Relaxed surfaces of V10Cu7Mg (Amm2)

Miller indices refer to the conventional cell with roughly a = 4.3 Å, b = 4.3 Å, c = 25.7 Å. A slab's termination, or an adsorbate's site, needn't be the most stable one. Unless it was free, the lattice is the bulk crystal's, which may come from another functional.

A (001) slab (7 Cu, 1 Mg and 10 V atoms), relaxed in r2SCAN with the first 6 atoms held:
18
Lattice="4.2701 0 0 0 4.2678 0 0 0 26.0555" pbc="T T F"
V 2.135 2.134 11.442
V 0 0 11.451
V 2.135 0 12.928
V 0 2.134 12.931
V 0 0 14.415
V 2.135 2.134 14.418
Cu 2.135 0 7.372
Cu 0 2.134 7.372
Cu 0 0 8.547
Cu 2.135 2.134 8.547
V 2.135 0 10.023
V 0 2.134 10.022
V 2.135 0 15.819
V 0 2.134 15.847
Cu 0 0 17.35
Cu 2.135 2.134 17.35
Cu 0 2.134 18.543
Mg 2.135 0 18.956

A (001) slab (7 Cu, 1 Mg and 10 V atoms), relaxed in r2SCAN with the first 6 atoms held:
18
Lattice="4.2701 0 0 0 4.2678 0 0 0 26.0458" pbc="T T F"
V 0 0 11.466
V 2.135 2.134 11.466
V 2.135 0 12.891
V 0 2.134 12.883
V 0 0 14.369
V 2.135 2.134 14.372
Mg 2.135 0 7.141
Cu 0 2.134 7.518
Cu 0 0 8.717
Cu 2.135 2.134 8.717
Cu 2.135 0 10.005
Cu 0 2.134 10.018
V 2.135 0 15.85
V 0 2.134 15.852
V 0 0 17.298
V 2.135 2.134 17.298
Cu 2.135 0 18.754
Cu 0 2.134 18.756

A (001) slab (7 Cu, 1 Mg and 10 V atoms), relaxed in RPBE with the first 12 atoms held:
18
Lattice="4.3096 0 0 0 4.3063 0 0 0 26.237" pbc="T T F"
Cu 2.155 0 6.1
Cu 0 2.153 6.1
Cu 0 0 7.366
Cu 2.155 2.153 7.365
V 2.155 0 8.875
V 0 2.153 8.878
V 0 0 10.248
V 2.155 2.153 10.242
V 2.155 0 11.761
V 0 2.153 11.754
V 0 0 13.274
V 2.155 2.153 13.273
V 2.155 0 14.616
V 0 2.153 14.659
Cu 0 0 16.191
Cu 2.155 2.153 16.191
Cu 0 2.153 17.489
Mg 2.155 0 17.87

A (001) slab with CO added as an adsorbate (1 C, 14 Cu, 2 Mg, 1 O and 20 V atoms), relaxed in RPBE with the first 24 atoms held:
38
Lattice="4.3096 4.3063 0 -4.3096 4.3063 0 0 0 26.237" pbc="T T F"
Mg -2.155 4.306 5.875
Mg 2.155 4.306 5.875
Cu 0 2.153 6.248
Cu 0 6.459 6.248
Cu 0 0 7.549
Cu -2.155 2.153 7.549
Cu 2.155 2.153 7.549
Cu 0 4.306 7.549
V 0 2.153 9.064
V -2.155 4.306 9.141
V 2.155 4.306 9.141
V 0 6.459 9.064
V 0 0 10.463
V -2.155 2.153 10.464
V 2.155 2.153 10.464
V 0 4.306 10.463
V 0 2.153 11.983
V -2.155 4.306 11.976
V 2.155 4.306 11.976
V 0 6.459 11.983
V 0 0 13.489
V -2.155 2.153 13.495
V 2.155 2.153 13.495
V 0 4.306 13.489
V -0.013 2.153 14.874
V -2.146 4.306 14.875
V 2.164 4.307 14.875
V -0.008 6.459 14.862
Cu 0.024 0.053 16.369
Cu -2.128 2.153 16.372
Cu 2.076 2.153 16.367
Cu 0.024 4.254 16.369
Cu -2.125 4.313 17.626
Cu 2.185 4.3 17.626
Cu -0.037 6.459 17.583
Cu -0.027 2.153 17.839
C -0.033 2.153 19.695
O -0.053 2.153 20.849

A (001) slab with CO added as an adsorbate (1 C, 14 Cu, 2 Mg, 1 O and 20 V atoms), relaxed in RPBE with the first 24 atoms held:
38
Lattice="4.3096 4.3063 0 -4.3096 4.3063 0 0 0 26.237" pbc="T T F"
Cu 0 2.153 6.1
Cu -2.155 4.306 6.1
Cu 2.155 4.306 6.1
Cu 0 6.459 6.1
Cu 0 0 7.366
Cu -2.155 2.153 7.365
Cu 2.155 2.153 7.365
Cu 0 4.306 7.366
V 0 2.153 8.878
V -2.155 4.306 8.875
V 2.155 4.306 8.875
V 0 6.459 8.878
V 0 0 10.248
V -2.155 2.153 10.242
V 2.155 2.153 10.242
V 0 4.306 10.248
V 0 2.153 11.754
V -2.155 4.306 11.761
V 2.155 4.306 11.761
V 0 6.459 11.754
V 0 0 13.274
V -2.155 2.153 13.273
V 2.155 2.153 13.273
V 0 4.306 13.274
V -2.155 4.306 14.619
V 2.156 4.307 14.619
V 0 2.152 14.696
V -0.001 6.458 14.653
Cu 0.001 0.044 16.162
Cu -2.11 2.154 16.162
Cu 2.11 2.155 16.163
Cu 0.002 4.26 16.163
Cu 0.001 6.459 17.393
Cu 0 2.153 17.644
Mg -2.152 4.308 17.793
Mg 2.155 4.307 17.794
C -0.021 2.133 19.491
O -0.039 2.115 20.657

A (001) slab (14 Cu, 2 Mg and 20 V atoms), relaxed in RPBE with the first 24 atoms held:
36
Lattice="4.3096 4.3063 0 -4.3096 4.3063 0 0 0 26.237" pbc="T T F"
Mg -2.155 4.306 5.875
Mg 2.155 4.306 5.875
Cu 0 2.153 6.248
Cu 0 6.459 6.248
Cu 0 0 7.549
Cu -2.155 2.153 7.549
Cu 2.155 2.153 7.549
Cu 0 4.306 7.549
V 0 2.153 9.064
V -2.155 4.306 9.141
V 2.155 4.306 9.141
V 0 6.459 9.064
V 0 0 10.463
V -2.155 2.153 10.464
V 2.155 2.153 10.464
V 0 4.306 10.463
V 0 2.153 11.983
V -2.155 4.306 11.976
V 2.155 4.306 11.976
V 0 6.459 11.983
V 0 0 13.489
V -2.155 2.153 13.495
V 2.155 2.153 13.495
V 0 4.306 13.489
V -0.045 2.153 14.857
V -2.11 4.306 14.859
V 2.2 4.306 14.859
V -0.044 6.459 14.857
Cu 2.032 2.153 16.377
Cu -4.188 4.306 16.377
Cu 0.122 4.306 16.377
Cu 2.032 6.459 16.377
Cu -0.152 2.153 17.631
Cu -2.004 4.307 17.63
Cu 2.306 4.306 17.63
Cu -0.152 6.459 17.631
